Relaxed surfaces of Cs4HgCdSn2 (P42/m)

Miller indices refer to the conventional cell with roughly a = 7.8 Å, c = 12.1 Å. A slab's termination, or an adsorbate's site, needn't be the most stable one. Unless it was free, the lattice is the bulk crystal's, which may come from another functional.

A (001) slab (2 Cd, 8 Cs, 2 Hg and 4 Sn atoms), relaxed in r2SCAN+rVV10:
16
Lattice="7.8115 0 0 0 7.8115 0 0 0 26.5219" pbc="T T F"
Cs 5.836 2.425 8.229
Cs 1.975 5.387 8.229
Hg 0 0 10.193
Sn 1.968 1.946 10.18
Sn 5.844 5.866 10.18
Cd 3.906 0 10.346
Cs 6.177 2.453 12.313
Cs 1.634 5.358 12.313
Cs 2.453 1.634 14.209
Cs 5.358 6.177 14.209
Cd 0 3.906 16.176
Hg 0 0 16.329
Sn 5.866 1.968 16.342
Sn 1.946 5.844 16.342
Cs 2.425 1.975 18.293
Cs 5.387 5.836 18.293

A (100) slab (8 Cd, 32 Cs, 8 Hg and 16 Sn atoms), relaxed in r2SCAN+rVV10:
64
Lattice="12.1268 0 0 0 15.6231 0 0 0 32.0031" pbc="T T F"
Cd 0 0.309 8.484
Cs 3.872 9.494 9.448
Cs 8.255 9.494 9.448
Cs 3.864 1.638 9.48
Cs 8.263 1.638 9.48
Sn 6.063 5.94 10.07
Sn 6.063 13.672 10.063
Sn 0 9.619 10.329
Cs 2.104 5.609 10.358
Cs 10.023 5.609 10.358
Cs 2.067 13.193 10.358
Cs 10.06 13.193 10.358
Sn 0 2.225 10.513
Hg 6.063 0.041 11.988
Cd 6.063 3.957 11.984
Hg 6.063 7.919 12.015
Cd 6.063 11.731 12.013
Hg 0 0.033 12.222
Hg 0 7.785 12.329
Sn 6.063 2.018 13.94
Cs 2.082 2.504 13.903
Cs 10.044 2.504 13.903
Cs 2.064 10.292 13.873
Cs 10.063 10.292 13.873
Sn 6.063 9.839 14.012
Sn 0 13.629 14.071
Sn 0 5.778 14.225
Cs 4.042 6.179 14.511
Cs 8.084 6.179 14.511
Cs 4.044 13.965 14.492
Cs 8.083 13.965 14.492
Cd 0 0.004 15.951
Cd 0 7.808 16.052
Cs 4.042 1.632 17.492
Cs 8.084 1.632 17.492
Cs 4.044 9.47 17.511
Cs 8.083 9.47 17.511
Sn 0 2.033 17.778
Sn 0 9.805 17.932
Sn 6.063 13.596 17.991
Cs 2.082 5.308 18.1
Cs 10.044 5.308 18.1
Sn 6.063 5.793 18.063
Cs 2.064 13.142 18.13
Cs 10.063 13.142 18.13
Hg 0 0.026 19.674
Hg 0 7.779 19.781
Cd 6.063 3.854 20.019
Hg 6.063 7.77 20.015
Cd 6.063 11.704 19.99
Hg 6.063 15.515 19.988
Sn 0 5.586 21.49
Cs 2.104 2.202 21.645
Cs 10.023 2.202 21.645
Cs 2.067 10.242 21.645
Cs 10.06 10.242 21.645
Sn 0 13.815 21.674
Sn 6.063 1.872 21.933
Sn 6.063 9.762 21.94
Cs 3.864 6.173 22.523
Cs 8.263 6.173 22.523
Cs 3.872 13.94 22.555
Cs 8.255 13.94 22.555
Cd 0 7.503 23.519

A (113) slab (16 Cd, 64 Cs, 16 Hg and 32 Sn atoms), relaxed in r2SCAN+rVV10 with the first 60 atoms held:
128
Lattice="21.264 0 0 -5.7393 21.3359 0 0 0 29.4282" pbc="T T F"
Cs 11.15 0.307 12.753
Cs 16.345 7.424 12.782
Cs 8.28 10.974 12.753
Cs 13.476 18.092 12.782
Cs 7.038 1.339 13.002
Cs -1.027 4.89 12.973
Cs 4.168 12.007 13.002
Cs -3.897 15.558 12.973
Hg 3.458 0.93 13.083
Sn 2.755 3.614 13.07
Sn 13.357 3.616 13.09
Cd 12.655 6.264 13.083
Sn 1.292 8.915 13.096
Sn 11.953 8.912 13.076
Hg 0.588 11.598 13.083
Sn -0.115 14.282 13.07
Sn 10.488 14.284 13.09
Cd 9.785 16.932 13.083
Sn -1.578 19.583 13.096
Sn 9.083 19.58 13.076
Cs -0.122 0.521 13.164
Cs 5.073 7.639 13.193
Cs -2.992 11.189 13.164
Cs 2.204 18.307 13.193
Cs 17.03 1.554 13.414
Cs 8.965 5.104 13.384
Cs 14.161 12.222 13.414
Cs 6.095 15.772 13.384
Cd -0.847 8.352 14.714
Hg 9.785 8.352 14.714
Cd -3.716 19.02 14.714
Hg 6.916 19.02 14.714
Cs 13.476 0.932 16.044
Cs 5.41 4.483 16.015
Cs 10.606 11.6 16.044
Cs 2.541 15.151 16.015
Cs 14.497 9.066 16.235
Cs 11.628 19.734 16.235
Sn 9.083 2.42 16.338
Hg 18.983 5.106 16.345
Cs 1.299 5.515 16.264
Sn 18.279 7.79 16.332
Cd 6.916 10.44 16.345
Sn 6.214 13.088 16.338
Hg 16.113 15.774 16.345
Cs -1.571 16.183 16.264
Sn 15.41 18.458 16.332
Cd 4.046 21.108 16.345
Sn 19.686 2.423 16.358
Cs 15.403 4.697 16.426
Sn 7.618 7.792 16.352
Sn 16.816 13.091 16.358
Cs 12.533 15.365 16.426
Sn 4.748 18.46 16.352
Cs 2.204 1.147 16.455
Cs -0.666 11.815 16.455
Cs 3.226 9.28 16.646
Cs 0.356 19.948 16.646
Cs 11.291 5.73 16.676
Cs 8.421 16.398 16.676
Hg 15.065 21.077 7.733
Cs 12.609 17.91 8.141
Cd 5.539 20.608 8.849
Cs 5.668 1.077 8.875
Cs 7.355 13.087 8.912
Cs 14.744 7.142 8.99
Cs 2.696 11.576 9.282
Cs 10.643 2.862 9.45
Cs -1.908 13.254 9.443
Cs 0.963 2.624 9.478
Hg 6.354 7.033 9.808
Cs 15.055 0.681 9.891
Cd 18.476 2.345 9.861
Cs 9.779 7.663 9.904
Cs -1.667 8.31 9.88
Sn 6.001 9.71 9.914
Cd 15.689 13.007 9.943
Cs 7.491 17.631 9.921
Hg 3.767 17.796 9.892
Sn 2.924 20.421 9.932
Sn 7.183 4.429 9.979
Sn 17.712 4.938 9.994
Cs 12.284 11.52 10.023
Sn 4.311 15.105 9.977
Sn 14.856 15.59 10.017
Cs 0.057 17.579 9.961
Cs 2.756 6.831 10.13
Sn 16.369 10.418 10.059
Cs -4.391 18.979 10.074
Sn 13.372 21.056 10.111
Hg 15.413 4.214 11.367
Hg 12.505 14.972 11.356
Cd 4.933 4.001 11.476
Cd 2.062 14.732 11.493
Cd 14.639 12.64 17.935
Cd 17.507 2.036 17.953
Hg 7.028 1.823 18.061
Hg 4.196 12.4 18.072
Sn 3.33 6.317 19.317
Cs 13.945 20.541 19.298
Sn 4.728 1.098 19.435
Sn 15.258 1.608 19.449
Cs -0.171 8.394 19.354
Sn 1.845 11.782 19.411
Cs 4.417 15.853 19.405
Sn 0.332 16.954 19.369
Cs 7.386 5.356 19.537
Sn 13.777 6.951 19.496
Hg 12.934 9.576 19.536
Cs 9.21 9.741 19.507
Cs 16.644 9.793 19.467
Sn 12.39 12.268 19.451
Cd 1.012 14.365 19.485
Sn 10.7 17.663 19.514
Cs -2.895 19.063 19.548
Cs 6.922 19.71 19.524
Cd 3.965 3.691 19.567
Hg 10.347 20.339 19.62
Cs 11.798 3.174 19.979
Cs 0.214 3.413 19.95
Cs -2.655 14.118 19.985
Cs 14.005 15.797 20.147
Cs 1.958 20.23 20.438
Cs 9.346 14.285 20.517
Cs 16.773 4.96 20.553
Cd 11.162 6.764 20.579
Cs 4.092 9.462 21.287
Hg 1.636 6.295 21.695

A (113) slab (16 Cd, 64 Cs, 16 Hg and 32 Sn atoms), relaxed in r2SCAN+rVV10 with the first 60 atoms held:
128
Lattice="21.264 0 0 -5.7393 21.3359 0 0 0 29.4282" pbc="T T F"
Cs 11.15 0.307 12.753
Cs 16.345 7.424 12.782
Cs 8.28 10.974 12.753
Cs 13.476 18.092 12.782
Cs 7.038 1.339 13.002
Cs -1.027 4.89 12.973
Cs 4.168 12.007 13.002
Cs -3.897 15.558 12.973
Hg 3.458 0.93 13.083
Sn 2.755 3.614 13.07
Sn 13.357 3.616 13.09
Cd 12.655 6.264 13.083
Sn 1.292 8.915 13.096
Sn 11.953 8.912 13.076
Hg 0.588 11.598 13.083
Sn -0.115 14.282 13.07
Sn 10.488 14.284 13.09
Cd 9.785 16.932 13.083
Sn -1.578 19.583 13.096
Sn 9.083 19.58 13.076
Cs -0.122 0.521 13.164
Cs 5.073 7.639 13.193
Cs -2.992 11.189 13.164
Cs 2.204 18.307 13.193
Cs 17.03 1.554 13.414
Cs 8.965 5.104 13.384
Cs 14.161 12.222 13.414
Cs 6.095 15.772 13.384
Cd -0.847 8.352 14.714
Hg 9.785 8.352 14.714
Cd -3.716 19.02 14.714
Hg 6.916 19.02 14.714
Cs 13.476 0.932 16.044
Cs 5.41 4.483 16.015
Cs 10.606 11.6 16.044
Cs 2.541 15.151 16.015
Cs 14.497 9.066 16.235
Cs 11.628 19.734 16.235
Sn 9.083 2.42 16.338
Hg 18.983 5.106 16.345
Cs 1.299 5.515 16.264
Sn 18.279 7.79 16.332
Cd 6.916 10.44 16.345
Sn 6.214 13.088 16.338
Hg 16.113 15.774 16.345
Cs -1.571 16.183 16.264
Sn 15.41 18.458 16.332
Cd 4.046 21.108 16.345
Sn 19.686 2.423 16.358
Cs 15.403 4.697 16.426
Sn 7.618 7.792 16.352
Sn 16.816 13.091 16.358
Cs 12.533 15.365 16.426
Sn 4.748 18.46 16.352
Cs 2.204 1.147 16.455
Cs -0.666 11.815 16.455
Cs 3.226 9.28 16.646
Cs 0.356 19.948 16.646
Cs 11.291 5.73 16.676
Cs 8.421 16.398 16.676
Hg 15.041 21.088 7.744
Cs 12.624 17.904 8.071
Cs 7.127 12.948 8.623
Cd 5.55 20.496 8.864
Cs 5.526 0.989 9.031
Cs 14.638 7.118 9.072
Cs 10.513 2.739 9.273
Cs 2.546 11.511 9.404
Cs -2.004 13.301 9.424
Cs 0.907 2.664 9.459
Hg 6.312 6.983 9.807
Cs -1.727 8.312 9.817
Cs 15.028 0.669 9.881
Cd 18.453 2.333 9.878
Cs 9.729 7.639 9.922
Sn 5.911 9.661 9.922
Cs 7.546 17.523 9.911
Cs 0.073 17.559 9.937
Hg 3.788 17.778 9.913
Sn 2.917 20.403 9.924
Sn 7.177 4.383 9.965
Sn 17.704 4.937 9.967
Sn 16.325 10.41 10.05
Cs 12.233 11.542 10.018
Cd 15.641 13.003 9.95
Sn 4.299 15.075 9.956
Sn 14.862 15.606 10.015
Cs 2.721 6.815 10.124
Cs -4.403 18.99 10.081
Sn 13.349 21.035 10.112
Hg 15.439 4.203 11.389
Hg 12.513 14.981 11.353
Cd 4.938 4.011 11.481
Cd 2.073 14.741 11.508
Cd 17.502 2.025 17.947
Cd 14.628 12.632 17.92
Hg 7.001 1.833 18.039
Hg 4.189 12.391 18.075
Sn 3.352 6.338 19.316
Cs -0.16 8.382 19.348
Cs 13.98 20.557 19.304
Sn 1.839 11.767 19.413
Cs 4.468 15.831 19.41
Sn 0.376 16.963 19.378
Sn 4.737 1.1 19.461
Sn 15.264 1.653 19.463
Cs 7.412 5.368 19.547
Sn 13.784 6.969 19.504
Hg 12.914 9.594 19.515
Cs 9.155 9.85 19.517
Cs 16.628 9.813 19.491
Sn 12.402 12.297 19.472
Cd 1.06 14.37 19.478
Sn 10.791 17.712 19.507
Cs 6.972 19.734 19.507
Cd 3.988 3.704 19.55
Cs -2.836 19.06 19.612
Hg 10.389 20.39 19.621
Cs 0.27 3.372 19.97
Cs -2.559 14.071 20.004
Cs 14.155 15.861 20.024
Cs 11.928 3.298 20.155
Cs 16.914 5.048 20.398
Cs 2.063 20.254 20.356
Cd 11.151 6.877 20.564
Cs 9.574 14.425 20.805
Cs 4.078 9.468 21.357
Hg 1.66 6.284 21.684

A (112) slab (6 Cd, 24 Cs, 6 Hg and 12 Sn atoms), relaxed in r2SCAN+rVV10 with the first 19 atoms held:
48
Lattice="11.0472 0 0 0 16.4042 0 0 0 28.4398" pbc="T T F"
Cs 2.923 16.062 12.083
Cs 6.059 13.203 12.273
Cs 10.512 12.986 12.512
Sn 2.749 9.742 13.045
Hg 0 1.525 13.061
Hg 5.524 9.727 13.061
Sn 8.298 9.712 13.077
Cs 0.535 6.469 13.61
Cs 4.989 6.251 13.849
Cs 8.124 3.393 14.039
Cs 2.923 2.672 14.83
Cd 8.285 7.867 15.103
Sn 5.546 16.078 15.094
Cd 8.285 16.069 15.103
Sn 11.025 16.061 15.112
Cs 2.6 13.062 15.376
Cs 8.447 12.342 16.166
Cs 0.535 9.484 16.357
Cs 4.989 9.266 16.595
Cs 6.015 15.218 7.116
Cs 0.894 0.62 8.313
Sn 3.271 13.45 9.025
Hg 0.518 13.491 9.039
Cs 6.253 10.826 9.144
Sn 8.871 13.66 9.098
Hg 4.623 1.53 9.405
Cs 3.255 7.04 9.905
Cs 10.753 9.999 9.977
Cs 8.215 6.029 10.44
Sn 10.887 3.388 11.016
Cs 7.924 0.6 11.077
Cd 2.533 3.545 11.06
Sn 5.266 3.736 11.108
Cd 2.938 11.668 11.105
Sn 2.591 6.061 17.168
Sn 8.119 6.107 17.169
Hg 5.629 14.32 17.192
Hg 10.864 6 17.262
Cs 9.729 2.433 17.708
Cs 5.505 3.71 18.337
Cs 2.376 15.814 18.419
Cd 1.924 3.773 18.707
Sn 5.619 12.251 19.028
Sn 0.225 11.923 19.09
Cd 2.908 12.021 19.111
Cs 8.272 9.336 19.71
Cs 8.578 14.452 19.8
Cs 2.093 8.39 20.34

A (112) slab (6 Cd, 24 Cs, 6 Hg and 12 Sn atoms), relaxed in r2SCAN+rVV10 with the first 19 atoms held:
48
Lattice="11.0472 0 0 0 16.4042 0 0 0 28.4398" pbc="T T F"
Cs 2.923 16.062 12.083
Cs 6.059 13.203 12.273
Cs 10.512 12.986 12.512
Sn 2.749 9.742 13.045
Hg 0 1.525 13.061
Hg 5.524 9.727 13.061
Sn 8.298 9.712 13.077
Cs 0.535 6.469 13.61
Cs 4.989 6.251 13.849
Cs 8.124 3.393 14.039
Cs 2.923 2.672 14.83
Cd 8.285 7.867 15.103
Sn 5.546 16.078 15.094
Cd 8.285 16.069 15.103
Sn 11.025 16.061 15.112
Cs 2.6 13.062 15.376
Cs 8.447 12.342 16.166
Cs 0.535 9.484 16.357
Cs 4.989 9.266 16.595
Cs 5.973 15.211 7.097
Cs 0.916 0.619 8.314
Sn 3.255 13.437 9.034
Hg 0.505 13.485 9.031
Sn 8.852 13.656 9.087
Cs 6.241 10.802 9.153
Hg 4.611 1.606 9.296
Cs 3.234 7.015 9.903
Cs 10.743 10 9.957
Cs 8.179 6.026 10.442
Sn 10.869 3.395 11.022
Cs 7.894 0.608 11.055
Cd 2.522 3.528 11.065
Cd 2.932 11.628 11.073
Sn 5.25 3.703 11.156
Sn 2.598 6.071 17.185
Sn 8.12 6.107 17.175
Hg 5.62 14.308 17.189
Hg 10.869 6.015 17.283
Cs 9.761 2.456 17.691
Cs 5.511 3.691 18.335
Cs 2.377 15.819 18.438
Cd 1.938 3.797 18.75
Sn 5.63 12.251 19.038
Sn 0.223 11.962 19.084
Cd 2.912 12.034 19.1
Cs 8.296 9.361 19.716
Cs 8.578 14.536 19.736
Cs 2.135 8.434 20.348
